Relaxed structures from a DFT study of the etch step (*O)Si(CH3)3 + HF(g) → *OH + SiF(CH3)3(g) (HF breaking the last Si-O back bond) on α-cristobalite SiO2(101) with 4.9 single silanols per nm²

They can include metastable forms, forms that only their symmetry keeps from distorting, and reference structures, such as a clean host or a free molecule. Many lattices were held, and may come from another functional. Learned potentials proposed many of the starting structures, and made any amorphous part.

A slab (3 C, 1 F, 25 H, 64 O and 33 Si atoms), relaxed in r2SCAN+rVV10 with the first 40 atoms held:
126
Lattice="12.8567 0 0 -2.0524 12.6918 0 0 0 27.5" pbc="T T F"
H 7.08 2.814 6
H 3.353 5.987 6
H -0.375 9.16 6
H 8.755 12.333 6
H 1.73 0.184 6.474
H 10.859 3.357 6.474
H 7.132 6.53 6.474
H 3.405 9.703 6.474
O 5.86 1.102 7.332
O 2.133 4.275 7.332
O 11.262 7.448 7.332
O 7.535 10.621 7.332
Si 6.589 2.542 7.355
Si 2.862 5.715 7.355
Si -0.866 8.888 7.355
Si 8.264 12.061 7.355
Si 2.254 0.295 7.843
O 9.267 0.518 7.773
Si 11.383 3.467 7.843
O 5.539 3.691 7.773
Si 7.656 6.64 7.843
O 1.812 6.864 7.773
Si 3.929 9.813 7.843
O 10.941 10.037 7.773
O 0 2.816 7.898
O 9.129 5.989 7.898
O 5.402 9.162 7.898
O 1.675 12.335 7.898
Si 5.232 0.017 8.345
O 2.383 1.84 8.29
Si 1.505 3.19 8.345
O 11.512 5.013 8.29
Si 10.634 6.363 8.345
O 7.785 8.186 8.29
Si 6.907 9.536 8.345
O 4.058 11.358 8.29
O 7.806 2.577 8.414
O 4.078 5.75 8.414
O 0.351 8.923 8.414
O 9.481 12.096 8.414
Si 9.11 1.725 8.84
Si 10.774 11.237 8.849
O 10.41 2.68 8.865
Si 5.377 4.89 8.856
O 6.68 5.847 8.866
Si 1.648 8.066 8.858
O 2.956 9.017 8.866
O -0.773 12.186 8.868
O 5.291 0.612 9.849
O 1.535 3.828 9.825
O 10.676 7.011 9.819
O 6.913 10.15 9.842
O 8.939 1.148 10.335
O 10.501 10.669 10.335
O 5.188 4.3 10.35
O 1.432 7.519 10.364
O 0.113 2.122 11.227
O 9.174 5.349 11.186
Si 9.987 6.749 11.245
O 1.747 11.622 11.206
Si 4.609 0.33 11.284
Si 0.883 3.549 11.269
O 5.479 8.494 11.301
Si 6.274 9.903 11.303
O 3.601 1.551 11.605
O -0.151 4.739 11.621
O 8.976 7.958 11.58
O 5.285 11.127 11.671
Si 9.427 1.4 11.854
Si 5.659 4.495 11.891
Si 1.905 7.692 11.907
Si 11.037 10.835 11.851
O -0.356 10.177 11.952
O 10.879 0.756 12.129
O 7.145 3.904 12.128
O 3.377 7.066 12.097
O 9.561 2.964 12.224
Si 8.686 4.317 12.342
O 5.752 6.058 12.275
Si 1.148 10.616 12.336
O -1.669 12.391 12.266
Si 12.438 1.095 12.37
O 2.051 3.554 12.388
O 11.133 6.73 12.385
Si 4.914 7.435 12.402
O 2.006 9.245 12.354
O 7.444 9.92 12.424
O 5.726 0.294 12.466
O 8.331 0.678 12.79
Si 3.362 2.672 12.751
O 4.631 3.674 12.836
Si -0.4 5.873 12.751
O 0.863 6.875 12.841
Si 8.764 9.047 12.759
O 10.022 10.06 12.846
Si 5.092 12.278 12.79
O -0.19 1.784 13.832
O 8.924 5.021 13.797
O 1.192 11.407 13.752
O 5.038 8.06 13.891
H 9.835 4.978 14.127
H 3.251 0.986 14.204
H 0.719 1.751 14.166
O 3.015 1.924 14.156
O -0.768 5.159 14.171
H 8.722 7.364 14.239
O 8.472 8.296 14.171
H -0.39 4.286 14.333
H 5.922 8.182 14.257
O 5.077 11.634 14.287
H 1.771 11.03 14.445
H 8.193 11.827 14.369
H 3.826 10.859 14.845
H 9.871 0.721 15.053
C 7.779 12.338 15.242
F 3.073 10.492 15.327
Si 6.079 11.728 15.667
H 6.904 9.406 15.777
H 8.441 12.124 16.089
H 5.219 9.494 16.35
C 6.185 10.004 16.344
H 7.119 1.176 16.369
C 7.25 0.189 16.823
H 4.21 12.494 17.086
H 6.55 10.041 17.376
H 7.817 0.322 17.75

A slab (3 C, 1 F, 25 H, 64 O and 33 Si atoms), relaxed in r2SCAN+rVV10 with the first 40 atoms held:
126
Lattice="12.8567 0 0 -2.0524 12.6918 0 0 0 27.5" pbc="T T F"
H 7.08 2.814 6
H 3.353 5.987 6
H -0.375 9.16 6
H 8.755 12.333 6
H 1.73 0.184 6.474
H 10.859 3.357 6.474
H 7.132 6.53 6.474
H 3.405 9.703 6.474
O 5.86 1.102 7.332
O 2.133 4.275 7.332
O 11.262 7.448 7.332
O 7.535 10.621 7.332
Si 6.589 2.542 7.355
Si 2.862 5.715 7.355
Si -0.866 8.888 7.355
Si 8.264 12.061 7.355
Si 2.254 0.295 7.843
O 9.267 0.518 7.773
Si 11.383 3.467 7.843
O 5.539 3.691 7.773
Si 7.656 6.64 7.843
O 1.812 6.864 7.773
Si 3.929 9.813 7.843
O 10.941 10.037 7.773
O 0 2.816 7.898
O 9.129 5.989 7.898
O 5.402 9.162 7.898
O 1.675 12.335 7.898
Si 5.232 0.017 8.345
O 2.383 1.84 8.29
Si 1.505 3.19 8.345
O 11.512 5.013 8.29
Si 10.634 6.363 8.345
O 7.785 8.186 8.29
Si 6.907 9.536 8.345
O 4.058 11.358 8.29
O 7.806 2.577 8.414
O 4.078 5.75 8.414
O 0.351 8.923 8.414
O 9.481 12.096 8.414
Si 9.107 1.72 8.852
O 10.408 2.677 8.865
Si 5.379 4.893 8.854
O 6.682 5.847 8.865
Si 1.65 8.065 8.855
O 2.953 9.021 8.865
Si 10.777 11.237 8.851
O -0.774 12.19 8.866
O 5.234 0.633 9.842
O 1.53 3.844 9.815
O 10.658 7.004 9.823
O 6.941 10.182 9.819
O 10.546 10.655 10.338
O 8.926 1.148 10.352
O 5.196 4.327 10.36
O 1.46 7.49 10.353
O 0.113 2.144 11.222
O 9.207 5.329 11.232
O 5.47 8.509 11.207
Si 4.6 0.405 11.31
Si 0.861 3.581 11.253
Si 9.985 6.751 11.262
Si 6.259 9.925 11.251
O 1.755 11.686 11.329
O -0.183 4.768 11.587
O 8.96 7.951 11.596
O 5.237 11.129 11.577
O 3.603 1.628 11.663
Si 9.415 1.352 11.883
Si 5.671 4.546 11.894
Si 1.929 7.691 11.892
Si 11.053 10.842 11.865
O -0.341 10.193 12.038
O 10.892 0.755 12.122
O 3.408 7.088 12.128
O 7.14 3.931 12.154
O -1.657 12.405 12.246
O 9.512 2.916 12.277
O 5.793 6.113 12.272
O 2.039 9.251 12.291
O 5.782 0.416 12.42
Si 12.446 1.107 12.364
O 2.028 3.634 12.368
Si 8.691 4.3 12.382
O 11.145 6.77 12.391
Si 4.949 7.486 12.361
O 7.41 9.939 12.387
Si 1.173 10.613 12.406
Si -0.396 5.894 12.737
Si 8.731 9.075 12.744
Si 5.055 12.235 12.75
O 8.374 0.549 12.824
Si 3.341 2.781 12.774
O 0.884 6.877 12.827
O 10.004 10.069 12.83
O 4.622 3.772 12.854
O -0.168 1.795 13.822
O 8.93 4.997 13.84
O 5.171 8.207 13.811
O 1.196 11.223 13.902
H 6.079 8.179 14.149
H 0.741 1.749 14.157
O 2.942 2.153 14.215
H 9.845 4.966 14.159
O -0.755 5.168 14.153
O 8.377 8.349 14.16
H 4.936 10.535 14.193
O 4.842 11.497 14.181
H -0.366 4.301 14.318
H 8.737 7.466 14.304
H 2.009 11.561 14.296
H 3.515 1.481 14.617
H 6.363 2.821 14.743
H 7.627 1.603 14.969
F 4.698 0.467 15.449
C 6.894 2.223 15.49
H 7.446 2.919 16.131
Si 5.719 1.216 16.503
H 5.112 11.951 16.815
H 4.067 3 16.909
C 4.611 2.287 17.534
C 4.481 12.558 17.468
H 3.74 11.904 17.935
H 3.878 1.693 18.087
H 7.163 0.279 18.262
H 5.193 2.86 18.263

A slab (3 C, 1 F, 25 H, 64 O and 33 Si atoms), relaxed in r2SCAN+rVV10 with the first 40 atoms held:
126
Lattice="12.8567 0 0 -2.0524 12.6918 0 0 0 27.5" pbc="T T F"
H 7.08 2.814 6
H 3.353 5.987 6
H -0.375 9.16 6
H 8.755 12.333 6
H 1.73 0.184 6.474
H 10.859 3.357 6.474
H 7.132 6.53 6.474
H 3.405 9.703 6.474
O 5.86 1.102 7.332
O 2.133 4.275 7.332
O 11.262 7.448 7.332
O 7.535 10.621 7.332
Si 6.589 2.542 7.355
Si 2.862 5.715 7.355
Si -0.866 8.888 7.355
Si 8.264 12.061 7.355
Si 2.254 0.295 7.843
O 9.267 0.518 7.773
Si 11.383 3.467 7.843
O 5.539 3.691 7.773
Si 7.656 6.64 7.843
O 1.812 6.864 7.773
Si 3.929 9.813 7.843
O 10.941 10.037 7.773
O 0 2.816 7.898
O 9.129 5.989 7.898
O 5.402 9.162 7.898
O 1.675 12.335 7.898
Si 5.232 0.017 8.345
O 2.383 1.84 8.29
Si 1.505 3.19 8.345
O 11.512 5.013 8.29
Si 10.634 6.363 8.345
O 7.785 8.186 8.29
Si 6.907 9.536 8.345
O 4.058 11.358 8.29
O 7.806 2.577 8.414
O 4.078 5.75 8.414
O 0.351 8.923 8.414
O 9.481 12.096 8.414
Si 9.111 1.724 8.838
Si 10.778 11.238 8.85
O 10.409 2.681 8.864
Si 5.376 4.89 8.855
O 6.679 5.847 8.866
Si 1.648 8.064 8.852
O 2.954 9.018 8.868
O -0.772 12.19 8.866
O 5.289 0.629 9.84
O 1.554 3.84 9.818
O 10.652 7.004 9.826
O 6.887 10.154 9.843
O 8.956 1.125 10.326
O 5.181 4.295 10.346
O 1.426 7.481 10.341
O 10.552 10.672 10.343
O 0.152 2.127 11.208
Si 4.639 0.353 11.287
Si 0.908 3.56 11.263
O 9.194 5.371 11.265
Si 10.01 6.768 11.286
O 5.511 8.483 11.341
Si 6.3 9.894 11.326
O 1.815 11.625 11.25
O 3.605 1.546 11.624
O -0.135 4.735 11.618
O 9.02 7.987 11.649
O 5.28 11.09 11.742
Si 9.483 1.387 11.829
Si 5.693 4.469 11.875
Si 1.948 7.636 11.865
Si -1.746 10.852 11.852
O 3.42 6.998 12.015
O -0.283 10.19 11.971
O 10.936 0.739 12.1
O 7.168 3.838 12.064
O 9.604 2.951 12.183
O -1.584 12.413 12.248
O 5.812 6.029 12.271
O 2.083 9.193 12.29
Si 1.239 10.569 12.342
O 5.791 0.371 12.433
Si 12.489 1.097 12.351
O 2.075 3.568 12.383
Si 8.693 4.28 12.357
O 11.192 6.744 12.387
Si 4.944 7.383 12.399
O 7.497 9.949 12.406
O 8.414 0.646 12.787
Si 3.38 2.687 12.754
O 4.664 3.666 12.838
Si -0.361 5.865 12.76
O 0.922 6.849 12.837
Si 8.825 9.111 12.806
Si 5.124 12.311 12.784
O 10.095 10.108 12.859
O -0.163 1.79 13.814
O 1.368 11.263 13.81
O 8.81 4.865 13.863
O 5.138 7.909 13.916
H 0.741 1.76 14.162
O 3.023 1.965 14.173
H 9.691 5.089 14.19
O -0.697 5.151 14.182
H 3.341 1.06 14.286
H -0.414 4.235 14.291
O 8.673 8.47 14.282
H 4.51 8.552 14.284
O 5.06 11.763 14.331
H 7.889 7.935 14.446
H 1.943 10.777 14.423
H 8.144 12.331 14.559
H 4.157 10.68 14.664
F 3.537 9.935 14.884
H 8.179 2.027 15.068
H 7.871 10.805 15.412
C 7.726 11.888 15.467
Si 5.94 12.319 15.698
H 6.621 1.684 15.829
C 7.69 1.452 15.857
H 8.312 12.257 16.315
H 8.077 1.813 16.816
H 5.325 10.304 17.01
C 5.198 11.384 17.12
H 4.129 11.586 17.232
H 5.69 11.683 18.05

A slab (3 C, 1 F, 25 H, 64 O and 33 Si atoms), relaxed in r2SCAN+rVV10 with the first 40 atoms held:
126
Lattice="12.8567 0 0 -2.0524 12.6918 0 0 0 27.5" pbc="T T F"
H 7.08 2.814 6
H 3.353 5.987 6
H -0.375 9.16 6
H 8.755 12.333 6
H 1.73 0.184 6.474
H 10.859 3.357 6.474
H 7.132 6.53 6.474
H 3.405 9.703 6.474
O 5.86 1.102 7.332
O 2.133 4.275 7.332
O 11.262 7.448 7.332
O 7.535 10.621 7.332
Si 6.589 2.542 7.355
Si 2.862 5.715 7.355
Si -0.866 8.888 7.355
Si 8.264 12.061 7.355
Si 2.254 0.295 7.843
O 9.267 0.518 7.773
Si 11.383 3.467 7.843
O 5.539 3.691 7.773
Si 7.656 6.64 7.843
O 1.812 6.864 7.773
Si 3.929 9.813 7.843
O 10.941 10.037 7.773
O 0 2.816 7.898
O 9.129 5.989 7.898
O 5.402 9.162 7.898
O 1.675 12.335 7.898
Si 5.232 0.017 8.345
O 2.383 1.84 8.29
Si 1.505 3.19 8.345
O 11.512 5.013 8.29
Si 10.634 6.363 8.345
O 7.785 8.186 8.29
Si 6.907 9.536 8.345
O 4.058 11.358 8.29
O 7.806 2.577 8.414
O 4.078 5.75 8.414
O 0.351 8.923 8.414
O 9.481 12.096 8.414
Si 9.11 1.724 8.839
Si 10.777 11.238 8.849
O 10.409 2.68 8.864
Si 5.377 4.891 8.855
O 6.679 5.847 8.865
Si 1.647 8.064 8.851
O 2.954 9.017 8.869
O -0.772 12.189 8.866
O 5.293 0.618 9.847
O 1.554 3.839 9.818
O 10.656 7.01 9.823
O 6.902 10.141 9.847
O 8.948 1.133 10.33
O 5.182 4.301 10.348
O 1.412 7.483 10.34
O 10.54 10.673 10.341
O 0.15 2.12 11.203
O 9.189 5.368 11.239
O 1.805 11.615 11.244
Si 4.64 0.337 11.294
Si 0.906 3.552 11.261
Si 10.007 6.764 11.277
Si 6.305 9.893 11.327
O 5.494 8.495 11.351
O 3.615 1.539 11.63
O -0.138 4.726 11.617
O 9.011 7.976 11.646
O 5.309 11.116 11.709
Si 9.472 1.401 11.834
Si 11.096 10.852 11.85
Si 5.687 4.48 11.88
Si 1.933 7.635 11.864
O 3.406 6.996 12.001
O -0.3 10.185 11.959
O 10.923 0.746 12.094
O 7.164 3.856 12.074
O 9.604 2.965 12.187
Si 12.476 1.097 12.348
Si 8.693 4.294 12.349
O 5.799 6.039 12.28
O 2.064 9.19 12.297
Si 1.219 10.567 12.339
O -1.599 12.411 12.252
O 2.074 3.56 12.381
O 11.184 6.733 12.383
Si 4.923 7.39 12.403
O 7.491 9.929 12.421
O 5.778 0.333 12.457
O 8.388 0.686 12.794
Si 3.382 2.682 12.755
O 4.66 3.669 12.838
Si -0.369 5.856 12.758
O 0.912 6.842 12.837
Si 8.826 9.093 12.809
Si 5.136 12.307 12.783
O 10.081 10.108 12.856
O -0.173 1.799 13.808
O 8.829 4.912 13.843
O 1.327 11.269 13.804
O 5.088 7.912 13.923
H 0.731 1.763 14.158
O 3.022 1.966 14.176
O -0.712 5.14 14.177
H 9.723 5.081 14.17
H 3.343 1.063 14.293
H -0.425 4.225 14.287
H 4.451 8.548 14.285
O 8.703 8.452 14.287
O 5.116 11.698 14.307
H 8.044 7.763 14.42
H 1.921 10.803 14.414
H 8.184 11.687 14.355
H 4.133 10.676 14.629
H 10.095 0.656 14.94
F 3.476 9.97 14.862
C 7.866 12.302 15.199
Si 6.106 11.974 15.683
H 7.406 1.623 15.911
H 6.335 9.553 16.047
H 8.514 12.053 16.046
C 7.4 0.735 16.552
C 5.985 10.397 16.649
H 6.365 0.538 16.845
H 4.97 10.178 16.988
H 7.962 0.981 17.458
H 6.629 10.457 17.532

A slab (3 C, 1 F, 25 H, 64 O and 33 Si atoms), relaxed in r2SCAN+rVV10 with the first 40 atoms held:
126
Lattice="12.8567 0 0 -2.0524 12.6918 0 0 0 27.5" pbc="T T F"
H 7.08 2.814 6
H 3.353 5.987 6
H -0.375 9.16 6
H 8.755 12.333 6
H 1.73 0.184 6.474
H 10.859 3.357 6.474
H 7.132 6.53 6.474
H 3.405 9.703 6.474
O 5.86 1.102 7.332
O 2.133 4.275 7.332
O 11.262 7.448 7.332
O 7.535 10.621 7.332
Si 6.589 2.542 7.355
Si 2.862 5.715 7.355
Si -0.866 8.888 7.355
Si 8.264 12.061 7.355
Si 2.254 0.295 7.843
O 9.267 0.518 7.773
Si 11.383 3.467 7.843
O 5.539 3.691 7.773
Si 7.656 6.64 7.843
O 1.812 6.864 7.773
Si 3.929 9.813 7.843
O 10.941 10.037 7.773
O 0 2.816 7.898
O 9.129 5.989 7.898
O 5.402 9.162 7.898
O 1.675 12.335 7.898
Si 5.232 0.017 8.345
O 2.383 1.84 8.29
Si 1.505 3.19 8.345
O 11.512 5.013 8.29
Si 10.634 6.363 8.345
O 7.785 8.186 8.29
Si 6.907 9.536 8.345
O 4.058 11.358 8.29
O 7.806 2.577 8.414
O 4.078 5.75 8.414
O 0.351 8.923 8.414
O 9.481 12.096 8.414
Si 9.111 1.724 8.84
Si 10.774 11.235 8.85
O 10.41 2.681 8.864
Si 5.379 4.892 8.851
O 6.679 5.851 8.864
Si 1.648 8.064 8.856
O 2.953 9.02 8.867
O -0.772 12.185 8.869
O 1.552 3.832 9.823
O 10.692 7.023 9.812
O 6.89 10.173 9.838
O 5.246 0.605 9.852
O 8.957 1.143 10.337
O 5.211 4.288 10.341
O 1.446 7.476 10.346
O 10.5 10.656 10.33
O 0.204 2.091 11.234
O 9.225 5.341 11.173
Si 10.025 6.746 11.246
Si 4.63 0.379 11.327
Si 0.921 3.542 11.275
O 5.485 8.531 11.313
Si 6.295 9.929 11.32
O 1.818 11.65 11.4
O -0.146 4.703 11.626
O 9 7.935 11.6
O 3.625 1.596 11.666
Si 9.507 1.4 11.836
Si 11.086 10.793 11.832
O 5.324 11.147 11.767
Si 5.724 4.51 11.862
Si 1.949 7.646 11.879
O -0.312 10.115 11.867
O 10.954 0.742 12.083
O 7.201 3.893 12.095
O 3.425 7.017 12.052
O 9.637 2.966 12.198
O 5.841 6.081 12.207
O -1.603 12.346 12.249
Si 8.742 4.304 12.324
O 2.06 9.199 12.301
O 5.823 0.435 12.428
Si 12.514 1.054 12.36
O 2.085 3.596 12.397
O 11.18 6.727 12.376
Si 4.951 7.421 12.377
O 7.497 9.93 12.403
Si 1.158 10.54 12.392
Si -0.366 5.854 12.748
O 8.441 0.688 12.812
Si 3.409 2.752 12.788
O 4.693 3.735 12.838
O 0.918 6.828 12.827
Si 8.798 9.042 12.763
O 10.081 10.024 12.844
Si 5.142 12.366 12.808
O -0.133 1.723 13.832
O 8.964 4.995 13.787
O 5.062 7.995 13.888
O 0.983 11.074 13.897
H 9.875 4.963 14.119
H 0.761 1.655 14.199
O 3.072 2.109 14.239
O -0.747 5.159 14.174
O 8.466 8.318 14.182
H 8.754 7.402 14.285
H 5.949 8.104 14.251
H 8.071 11.614 14.299
H -0.338 4.308 14.371
H 1.653 11.584 14.374
O 4.969 11.89 14.365
H 3.71 1.497 14.632
H 3.618 12.392 14.867
H 10.009 0.502 15.078
C 7.775 12.126 15.218
F 2.739 12.683 15.189
Si 6.023 11.755 15.705
H 6.61 9.366 15.88
H 8.437 11.773 16.016
H 4.872 9.602 16.16
C 5.864 10.02 16.343
H 7.424 1.318 16.483
C 7.449 0.317 16.924
H 6.445 0.083 17.288
H 6.046 10 17.422
H 8.118 0.356 17.789

A slab (3 C, 1 F, 25 H, 64 O and 33 Si atoms), relaxed in r2SCAN+rVV10 with the first 40 atoms held:
126
Lattice="12.8567 0 0 -2.0524 12.6918 0 0 0 27.5" pbc="T T F"
H 7.08 2.814 6
H 3.353 5.987 6
H -0.375 9.16 6
H 8.755 12.333 6
H 1.73 0.184 6.474
H 10.859 3.357 6.474
H 7.132 6.53 6.474
H 3.405 9.703 6.474
O 5.86 1.102 7.332
O 2.133 4.275 7.332
O 11.262 7.448 7.332
O 7.535 10.621 7.332
Si 6.589 2.542 7.355
Si 2.862 5.715 7.355
Si -0.866 8.888 7.355
Si 8.264 12.061 7.355
Si 2.254 0.295 7.843
O 9.267 0.518 7.773
Si 11.383 3.467 7.843
O 5.539 3.691 7.773
Si 7.656 6.64 7.843
O 1.812 6.864 7.773
Si 3.929 9.813 7.843
O 10.941 10.037 7.773
O 0 2.816 7.898
O 9.129 5.989 7.898
O 5.402 9.162 7.898
O 1.675 12.335 7.898
Si 5.232 0.017 8.345
O 2.383 1.84 8.29
Si 1.505 3.19 8.345
O 11.512 5.013 8.29
Si 10.634 6.363 8.345
O 7.785 8.186 8.29
Si 6.907 9.536 8.345
O 4.058 11.358 8.29
O 7.806 2.577 8.414
O 4.078 5.75 8.414
O 0.351 8.923 8.414
O 9.481 12.096 8.414
Si 9.108 1.721 8.848
O 10.408 2.679 8.864
Si 5.378 4.89 8.853
O 6.679 5.848 8.865
Si 1.65 8.065 8.855
O 2.954 9.02 8.867
Si 10.78 11.238 8.853
O -0.773 12.193 8.866
O 5.26 0.653 9.826
O 1.531 3.833 9.823
O 10.655 7.012 9.821
O 6.898 10.167 9.833
O 8.934 1.144 10.345
O 5.19 4.288 10.341
O 1.446 7.497 10.355
O 10.575 10.67 10.352
O 0.073 2.169 11.234
O 9.161 5.376 11.227
O 1.746 11.673 11.232
Si 4.582 0.401 11.263
Si 0.858 3.586 11.263
Si 9.972 6.778 11.258
O 5.456 8.539 11.307
Si 6.244 9.953 11.293
O 3.553 1.606 11.584
O -0.162 4.793 11.593
O 8.97 7.997 11.595
O 5.246 11.177 11.634
Si 9.407 1.392 11.873
Si 5.659 4.51 11.877
Si 1.922 7.691 11.893
Si 11.059 10.878 11.885
O 7.134 3.907 12.141
O 3.388 7.065 12.122
O -0.328 10.256 12.108
O 10.866 0.763 12.155
O 9.54 2.963 12.219
O 5.773 6.081 12.217
O 2.045 9.256 12.285
O -1.667 12.444 12.264
O 5.725 0.427 12.405
Si 12.417 1.134 12.38
O 2.016 3.599 12.395
Si 8.675 4.319 12.363
O 11.13 6.775 12.389
Si 4.931 7.448 12.395
O 7.427 9.983 12.399
Si 1.214 10.636 12.366
Si 3.336 2.726 12.739
Si -0.405 5.911 12.743
O 8.329 0.654 12.821
O 4.608 3.722 12.826
O 0.864 6.909 12.839
Si 8.739 9.11 12.751
O 10.014 10.103 12.846
Si 5.033 12.312 12.772
O -0.203 1.825 13.839
O 8.909 4.988 13.833
O 1.406 11.344 13.828
O 5.106 8.029 13.898
H 0.704 1.784 14.176
O 3.003 1.986 14.154
H 9.823 4.964 14.154
O -0.769 5.183 14.155
H 6.012 8.187 14.195
O 8.396 8.387 14.169
H 2.269 11.217 14.241
O 4.824 11.632 14.21
H 3.311 1.076 14.254
H -0.385 4.313 14.321
H 8.74 7.497 14.315
H 9.464 0.096 15.511
H 8.246 1.362 15.682
Si 5.164 11.808 15.827
H 6.681 9.851 15.983
C 8.556 0.38 16.05
H 5.006 9.353 16.135
H 5.274 0.586 16.236
C 5.721 10.133 16.429
H 2.789 11.583 16.554
C 3.582 12.332 16.654
H 8.813 0.486 17.109
H 5.871 10.125 17.515
H 3.728 12.485 17.728
H 3.999 9.41 17.768
F 3.211 9.455 18.25

A free molecule (3 C, 1 F, 9 H and 1 Si atoms), relaxed in r2SCAN+rVV10:
14
pbc="F F F"
Si -0.19 -0.219 -0.315
C -1.158 -0.522 1.24
H -0.721 0.011 2.089
H -2.191 -0.181 1.131
H -1.181 -1.586 1.491
C 1.542 -0.875 -0.192
H 1.545 -1.947 0.024
H 2.089 -0.718 -1.125
H 2.096 -0.374 0.607
C -0.22 1.575 -0.789
H 0.355 1.759 -1.7
H -1.246 1.912 -0.966
H 0.204 2.2 0.002
F -0.924 -1.034 -1.498
